Relaxed structures from a DFT study of the reaction AsH3(g) → AsH2* + H* (dissociative adsorption; AsH2 goes to the Ga atom and H to the Si atom) at the two atoms of one dimer (bare Si and bare Ga) on clean Si(001)-2×1

They can include metastable forms and reference structures, such as a clean host or a free molecule. Learned potentials proposed many of the starting structures, and made any amorphous part.

A slab (AsGaH35Si111, net moment 1 μB), relaxed in r2SCAN+rVV10 with the first 64 atoms held:
148
Lattice="15.3748 0 0 0 15.3748 0 0 0 25" pbc="T T F"
H 1.922 0.789 6
H 5.766 0.789 6
H 9.609 0.789 6
H 13.453 0.789 6
H 1.922 3.055 6
H 5.766 3.055 6
H 9.609 3.055 6
H 13.453 3.055 6
H 1.922 4.633 6
H 5.766 4.633 6
H 9.609 4.633 6
H 13.453 4.633 6
H 1.922 6.899 6
H 5.766 6.899 6
H 9.609 6.899 6
H 13.453 6.899 6
H 1.922 8.476 6
H 5.766 8.476 6
H 9.609 8.476 6
H 13.453 8.476 6
H 1.922 10.742 6
H 5.766 10.742 6
H 9.609 10.742 6
H 13.453 10.742 6
H 1.922 12.32 6
H 5.766 12.32 6
H 9.609 12.32 6
H 13.453 12.32 6
H 1.922 14.586 6
H 5.766 14.586 6
H 9.609 14.586 6
H 13.453 14.586 6
Si 1.922 1.922 6.968
Si 5.766 1.922 6.968
Si 9.609 1.922 6.968
Si 13.453 1.922 6.968
Si 1.922 5.766 6.968
Si 5.766 5.766 6.968
Si 9.609 5.766 6.968
Si 13.453 5.766 6.968
Si 1.922 9.609 6.968
Si 5.766 9.609 6.968
Si 9.609 9.609 6.968
Si 13.453 9.609 6.968
Si 1.922 13.453 6.968
Si 5.766 13.453 6.968
Si 9.609 13.453 6.968
Si 13.453 13.453 6.968
Si 0 1.922 8.327
Si 3.844 1.922 8.327
Si 7.687 1.922 8.327
Si 11.531 1.922 8.327
Si 0 5.766 8.327
Si 3.844 5.766 8.327
Si 7.687 5.766 8.327
Si 11.531 5.766 8.327
Si 0 9.609 8.327
Si 3.844 9.609 8.327
Si 7.687 9.609 8.327
Si 11.531 9.609 8.327
Si 0 13.453 8.327
Si 3.844 13.453 8.327
Si 7.687 13.453 8.327
Si 11.531 13.453 8.327
Si 3.902 0 9.68
Si 7.671 0 9.685
Si 11.598 0 9.681
Si 15.357 0 9.687
Si 3.862 3.839 9.678
Si 7.634 3.846 9.69
Si 11.545 3.844 9.69
Si 15.324 3.838 9.675
Si 3.905 7.687 9.677
Si 7.667 7.687 9.69
Si 11.577 7.687 9.689
Si 15.353 7.687 9.686
Si 3.863 11.536 9.677
Si 7.634 11.529 9.69
Si 11.545 11.531 9.69
Si 15.324 11.536 9.675
Si 1.949 0 10.944
Si 9.644 0 10.937
Si 1.9 3.842 10.94
Si 1.951 7.688 10.935
Si 1.901 11.534 10.939
Si 9.584 3.857 10.972
Si 9.627 7.688 10.966
Si 9.585 11.517 10.972
Si 5.788 0 11.135
Si 13.481 0 11.146
Si 5.733 3.84 11.13
Si 13.438 3.824 11.121
Si 5.783 7.688 11.139
Si 13.467 7.688 11.137
Si 5.733 11.534 11.13
Si 13.438 11.551 11.121
Si 1.918 1.922 12.27
Si 9.607 1.915 12.277
Si 1.924 5.762 12.254
Si 9.576 5.782 12.318
Si 1.927 9.614 12.252
Si 9.578 9.592 12.32
Si 1.919 13.453 12.269
Si 9.608 13.459 12.277
Si 5.754 1.92 12.539
Si 13.484 5.74 12.512
Si 5.741 5.754 12.533
Si 5.741 9.621 12.533
Si 13.484 9.636 12.512
Si 5.754 13.455 12.539
Si 13.45 1.919 12.557
Si 13.45 13.456 12.558
Si 3.733 1.819 13.803
Si 11.424 1.78 13.823
Si 0.105 2.028 13.81
Si 7.774 2.015 13.798
Si 0.132 5.664 13.759
Si 7.741 5.701 13.809
Si 11.492 5.712 13.791
Si 3.725 5.886 13.796
Si 3.726 9.489 13.797
Si 0.134 9.713 13.755
Si 7.741 9.674 13.81
Si 11.493 9.663 13.794
Si 0.106 13.346 13.809
Si 7.775 13.358 13.797
Si 3.733 13.558 13.802
Si 11.423 13.594 13.823
Si 0.999 0 14.541
Si 8.66 -0.001 14.546
Si 10.474 3.77 14.509
Si 2.855 3.856 14.522
Si 2.856 11.52 14.523
Si 10.472 11.605 14.51
Si 0.874 7.69 14.72
Ga 10.531 7.687 14.703
Si 8.158 7.687 14.984
Si 8.262 3.847 15.229
Si 0.63 3.859 15.239
Si 0.63 11.515 15.239
Si 8.261 11.527 15.231
Si 3.222 0.001 15.258
Si 10.886 0 15.296
Si 3.224 7.688 15.295
As 15.253 7.703 16.931
H 13.754 7.765 17.038
H 0.166 6.514 17.795
H 0.266 8.825 17.845

A slab (AsGaH35Si111, net moment 1 μB), relaxed in r2SCAN+rVV10 with the first 64 atoms held:
148
Lattice="15.3748 0 0 0 15.3748 0 0 0 25" pbc="T T F"
H 1.922 0.789 6
H 5.766 0.789 6
H 9.609 0.789 6
H 13.453 0.789 6
H 1.922 3.055 6
H 5.766 3.055 6
H 9.609 3.055 6
H 13.453 3.055 6
H 1.922 4.633 6
H 5.766 4.633 6
H 9.609 4.633 6
H 13.453 4.633 6
H 1.922 6.899 6
H 5.766 6.899 6
H 9.609 6.899 6
H 13.453 6.899 6
H 1.922 8.476 6
H 5.766 8.476 6
H 9.609 8.476 6
H 13.453 8.476 6
H 1.922 10.742 6
H 5.766 10.742 6
H 9.609 10.742 6
H 13.453 10.742 6
H 1.922 12.32 6
H 5.766 12.32 6
H 9.609 12.32 6
H 13.453 12.32 6
H 1.922 14.586 6
H 5.766 14.586 6
H 9.609 14.586 6
H 13.453 14.586 6
Si 1.922 1.922 6.968
Si 5.766 1.922 6.968
Si 9.609 1.922 6.968
Si 13.453 1.922 6.968
Si 1.922 5.766 6.968
Si 5.766 5.766 6.968
Si 9.609 5.766 6.968
Si 13.453 5.766 6.968
Si 1.922 9.609 6.968
Si 5.766 9.609 6.968
Si 9.609 9.609 6.968
Si 13.453 9.609 6.968
Si 1.922 13.453 6.968
Si 5.766 13.453 6.968
Si 9.609 13.453 6.968
Si 13.453 13.453 6.968
Si 0 1.922 8.327
Si 3.844 1.922 8.327
Si 7.687 1.922 8.327
Si 11.531 1.922 8.327
Si 0 5.766 8.327
Si 3.844 5.766 8.327
Si 7.687 5.766 8.327
Si 11.531 5.766 8.327
Si 0 9.609 8.327
Si 3.844 9.609 8.327
Si 7.687 9.609 8.327
Si 11.531 9.609 8.327
Si 0 13.453 8.327
Si 3.844 13.453 8.327
Si 7.687 13.453 8.327
Si 11.531 13.453 8.327
Si 3.907 -0.001 9.682
Si 7.667 0.003 9.682
Si 11.59 0 9.682
Si 15.357 0 9.687
Si 3.864 3.841 9.681
Si 7.636 3.846 9.69
Si 11.543 3.844 9.688
Si 15.319 3.838 9.671
Si 3.908 7.688 9.682
Si 7.668 7.688 9.692
Si 11.572 7.688 9.693
Si 15.352 7.688 9.688
Si 3.866 11.533 9.68
Si 7.635 11.527 9.688
Si 11.544 11.531 9.684
Si 15.32 11.536 9.67
Si 1.953 -0.001 10.942
Si 9.632 0.006 10.937
Si 1.894 3.841 10.934
Si 1.951 7.688 10.939
Si 1.895 11.533 10.931
Si 9.586 3.861 10.972
Si 9.622 7.696 10.977
Si 9.587 11.518 10.964
Si 13.478 -0.001 11.14
Si 5.738 3.839 11.135
Si 13.437 3.823 11.117
Si 5.787 7.691 11.148
Si 13.466 7.685 11.139
Si 5.738 11.534 11.135
Si 13.438 11.546 11.113
Si 5.791 15.371 11.141
Si 1.921 1.923 12.267
Si 9.609 1.921 12.28
Si 1.922 5.762 12.261
Si 9.577 5.785 12.318
Si 1.925 9.615 12.261
Si 9.582 9.603 12.321
Si 1.921 13.448 12.265
Si 9.598 13.463 12.253
Si 5.766 1.918 12.545
Si 13.479 5.734 12.512
Si 5.759 5.754 12.54
Si 5.773 9.626 12.548
Si 13.475 9.635 12.511
Si 5.775 13.451 12.549
Si 13.444 13.451 12.543
Si 13.449 1.918 12.551
Si 3.739 1.817 13.801
Si 11.431 1.772 13.824
Si 0.103 2.028 13.8
Si 7.787 2.009 13.809
Si 0.108 5.643 13.793
Si 7.756 5.705 13.822
Si 11.488 5.701 13.785
Si 3.737 5.869 13.792
Si 3.741 9.51 13.793
Si 0.107 9.723 13.786
Si 7.772 9.7 13.836
Si 11.476 9.664 13.772
Si 0.099 13.344 13.793
Si 7.798 13.326 13.811
Si 3.741 13.556 13.8
Si 11.392 13.561 13.753
Si 2.852 3.844 14.537
Si 10.479 3.76 14.516
Si 0.978 7.684 14.514
Si 2.857 11.532 14.547
Si 0.988 15.372 14.528
Si 8.677 15.355 14.53
Ga 10.569 7.682 14.715
Si 10.6 11.594 14.757
Si 8.19 7.695 14.985
Si 8.27 3.844 15.238
Si 3.199 7.689 15.237
Si 0.626 3.839 15.265
Si 0.617 11.532 15.26
Si 8.255 11.531 15.32
Si 10.906 15.338 15.254
Si 3.209 15.373 15.251
H 13.33 11.655 16.695
As 11.828 11.644 16.851
H 11.647 10.5 17.806
H 11.613 12.811 17.767

A slab (AsGaH35Si111, net moment 1 μB), relaxed in r2SCAN+rVV10 with the first 64 atoms held:
148
Lattice="15.3748 0 0 0 15.3748 0 0 0 25" pbc="T T F"
H 1.922 0.789 6
H 5.766 0.789 6
H 9.609 0.789 6
H 13.453 0.789 6
H 1.922 3.055 6
H 5.766 3.055 6
H 9.609 3.055 6
H 13.453 3.055 6
H 1.922 4.633 6
H 5.766 4.633 6
H 9.609 4.633 6
H 13.453 4.633 6
H 1.922 6.899 6
H 5.766 6.899 6
H 9.609 6.899 6
H 13.453 6.899 6
H 1.922 8.476 6
H 5.766 8.476 6
H 9.609 8.476 6
H 13.453 8.476 6
H 1.922 10.742 6
H 5.766 10.742 6
H 9.609 10.742 6
H 13.453 10.742 6
H 1.922 12.32 6
H 5.766 12.32 6
H 9.609 12.32 6
H 13.453 12.32 6
H 1.922 14.586 6
H 5.766 14.586 6
H 9.609 14.586 6
H 13.453 14.586 6
Si 1.922 1.922 6.968
Si 5.766 1.922 6.968
Si 9.609 1.922 6.968
Si 13.453 1.922 6.968
Si 1.922 5.766 6.968
Si 5.766 5.766 6.968
Si 9.609 5.766 6.968
Si 13.453 5.766 6.968
Si 1.922 9.609 6.968
Si 5.766 9.609 6.968
Si 9.609 9.609 6.968
Si 13.453 9.609 6.968
Si 1.922 13.453 6.968
Si 5.766 13.453 6.968
Si 9.609 13.453 6.968
Si 13.453 13.453 6.968
Si 0 1.922 8.327
Si 3.844 1.922 8.327
Si 7.687 1.922 8.327
Si 11.531 1.922 8.327
Si 0 5.766 8.327
Si 3.844 5.766 8.327
Si 7.687 5.766 8.327
Si 11.531 5.766 8.327
Si 0 9.609 8.327
Si 3.844 9.609 8.327
Si 7.687 9.609 8.327
Si 11.531 9.609 8.327
Si 0 13.453 8.327
Si 3.844 13.453 8.327
Si 7.687 13.453 8.327
Si 11.531 13.453 8.327
Si 3.908 0 9.682
Si 7.673 0 9.687
Si 11.596 0 9.68
Si 15.361 0 9.688
Si 3.865 3.839 9.678
Si 7.638 3.843 9.686
Si 11.544 3.843 9.688
Si 15.322 3.838 9.676
Si 3.891 7.687 9.686
Si 7.664 7.687 9.688
Si 11.58 7.687 9.688
Si 15.347 7.687 9.686
Si 3.865 11.535 9.678
Si 7.638 11.532 9.686
Si 11.543 11.532 9.688
Si 15.322 11.537 9.675
Si 1.957 0 10.945
Si 9.645 0 10.94
Si 1.902 3.839 10.938
Si 1.901 11.535 10.937
Si 9.584 3.856 10.968
Si 1.935 7.687 10.951
Si 9.626 7.688 10.957
Si 9.584 11.518 10.969
Si 5.792 0 11.142
Si 13.48 0 11.14
Si 5.742 3.834 11.128
Si 13.435 3.827 11.121
Si 5.777 7.688 11.139
Si 13.468 7.688 11.144
Si 5.741 11.541 11.127
Si 13.434 11.549 11.121
Si 1.919 1.922 12.271
Si 9.608 1.917 12.276
Si 1.886 5.759 12.264
Si 9.579 5.781 12.299
Si 1.886 9.616 12.264
Si 9.58 9.594 12.3
Si 1.919 13.452 12.27
Si 9.608 13.457 12.276
Si 5.762 1.921 12.549
Si 13.446 1.917 12.55
Si 5.781 5.749 12.529
Si 13.47 5.736 12.52
Si 5.78 9.625 12.528
Si 13.468 9.64 12.52
Si 5.761 13.454 12.549
Si 13.445 13.458 12.551
Si 3.737 1.805 13.811
Si 11.425 1.783 13.82
Si 0.098 2.018 13.802
Si 7.785 2.02 13.808
Si 0.104 5.653 13.791
Si 7.776 5.706 13.817
Si 11.46 5.747 13.766
Si 3.745 5.775 13.755
Si 3.745 9.601 13.755
Si 11.46 9.63 13.769
Si 0.103 9.72 13.79
Si 7.775 9.668 13.817
Si 0.098 13.355 13.802
Si 7.785 13.356 13.807
Si 3.736 13.57 13.811
Si 11.424 13.593 13.821
Si 0.997 -0.001 14.531
Si 8.67 0 14.549
Si 2.799 3.799 14.545
Si 10.497 3.783 14.506
Si 2.797 11.576 14.546
Si 10.494 11.594 14.508
Si 0.676 7.687 14.813
Si 2.987 7.688 14.864
Ga 10.651 7.688 14.928
Si 8.234 7.687 14.988
Si 8.289 3.851 15.237
Si 8.285 11.525 15.235
Si 3.218 0 15.271
Si 10.895 0.001 15.295
Si 0.581 3.835 15.261
Si 0.578 11.537 15.261
H 13.446 7.688 16.913
As 11.955 7.683 17.116
H 11.867 6.545 18.096
H 11.859 8.823 18.091

A slab (GaH32Si111, net moment 1 μB), relaxed in r2SCAN+rVV10 with the first 64 atoms held:
144
Lattice="15.3748 0 0 0 15.3748 0 0 0 25" pbc="T T F"
H 1.922 0.789 6
H 5.766 0.789 6
H 9.609 0.789 6
H 13.453 0.789 6
H 1.922 3.055 6
H 5.766 3.055 6
H 9.609 3.055 6
H 13.453 3.055 6
H 1.922 4.633 6
H 5.766 4.633 6
H 9.609 4.633 6
H 13.453 4.633 6
H 1.922 6.899 6
H 5.766 6.899 6
H 9.609 6.899 6
H 13.453 6.899 6
H 1.922 8.476 6
H 5.766 8.476 6
H 9.609 8.476 6
H 13.453 8.476 6
H 1.922 10.742 6
H 5.766 10.742 6
H 9.609 10.742 6
H 13.453 10.742 6
H 1.922 12.32 6
H 5.766 12.32 6
H 9.609 12.32 6
H 13.453 12.32 6
H 1.922 14.586 6
H 5.766 14.586 6
H 9.609 14.586 6
H 13.453 14.586 6
Si 1.922 1.922 6.968
Si 5.766 1.922 6.968
Si 9.609 1.922 6.968
Si 13.453 1.922 6.968
Si 1.922 5.766 6.968
Si 5.766 5.766 6.968
Si 9.609 5.766 6.968
Si 13.453 5.766 6.968
Si 1.922 9.609 6.968
Si 5.766 9.609 6.968
Si 9.609 9.609 6.968
Si 13.453 9.609 6.968
Si 1.922 13.453 6.968
Si 5.766 13.453 6.968
Si 9.609 13.453 6.968
Si 13.453 13.453 6.968
Si 0 1.922 8.327
Si 3.844 1.922 8.327
Si 7.687 1.922 8.327
Si 11.531 1.922 8.327
Si 0 5.766 8.327
Si 3.844 5.766 8.327
Si 7.687 5.766 8.327
Si 11.531 5.766 8.327
Si 0 9.609 8.327
Si 3.844 9.609 8.327
Si 7.687 9.609 8.327
Si 11.531 9.609 8.327
Si 0 13.453 8.327
Si 3.844 13.453 8.327
Si 7.687 13.453 8.327
Si 11.531 13.453 8.327
Si 3.908 0 9.679
Si 7.672 0 9.685
Si 11.599 0 9.68
Si 15.359 0 9.686
Si 3.861 3.841 9.68
Si 7.634 3.846 9.69
Si 11.542 3.844 9.69
Si 15.319 3.838 9.672
Si 3.906 7.687 9.679
Si 7.668 7.687 9.689
Si 11.578 7.687 9.69
Si 15.353 7.687 9.686
Si 3.861 11.534 9.68
Si 7.634 11.529 9.69
Si 11.543 11.53 9.689
Si 15.319 11.537 9.672
Si 1.955 0 10.939
Si 9.646 -0.001 10.937
Si 1.893 3.841 10.936
Si 1.95 7.687 10.936
Si 1.893 11.533 10.936
Si 9.583 3.857 10.973
Si 9.627 7.687 10.966
Si 9.584 11.516 10.972
Si 5.792 0 11.138
Si 13.482 0 11.143
Si 5.734 3.839 11.133
Si 13.437 3.826 11.119
Si 5.785 7.688 11.14
Si 13.47 7.688 11.139
Si 5.734 11.536 11.133
Si 13.436 11.55 11.119
Si 1.921 1.922 12.265
Si 9.612 1.914 12.277
Si 1.922 5.763 12.26
Si 9.58 5.782 12.318
Si 1.922 9.611 12.26
Si 9.581 9.592 12.319
Si 1.921 13.453 12.265
Si 9.612 13.458 12.275
Si 5.759 1.919 12.544
Si 13.483 5.739 12.514
Si 5.752 5.754 12.536
Si 5.753 9.622 12.536
Si 13.482 9.636 12.513
Si 5.76 13.457 12.544
Si 13.451 1.92 12.553
Si 13.451 13.455 12.553
Si 3.735 1.816 13.803
Si 11.429 1.781 13.82
Si 0.107 2.028 13.802
Si 7.783 2.014 13.802
Si 0.112 5.648 13.794
Si 7.75 5.701 13.814
Si 11.492 5.715 13.79
Si 3.733 5.871 13.793
Si 3.733 9.507 13.792
Si 0.112 9.725 13.794
Si 7.75 9.675 13.815
Si 11.492 9.662 13.791
Si 0.107 13.346 13.802
Si 7.784 13.361 13.8
Si 3.736 13.562 13.803
Si 11.428 13.595 13.82
Si 0.993 -0.001 14.536
Si 8.679 0.001 14.546
Si 2.848 3.845 14.533
Si 10.484 3.771 14.512
Si 0.982 7.687 14.522
Si 2.848 11.533 14.533
Si 10.483 11.606 14.512
Ga 10.546 7.689 14.716
Si 8.171 7.688 14.987
Si 8.275 3.847 15.23
Si 3.205 7.689 15.245
Si 8.274 11.53 15.231
Si 3.215 0.001 15.263
Si 10.905 0.001 15.297
Si 0.625 3.841 15.263
Si 0.626 11.533 15.263
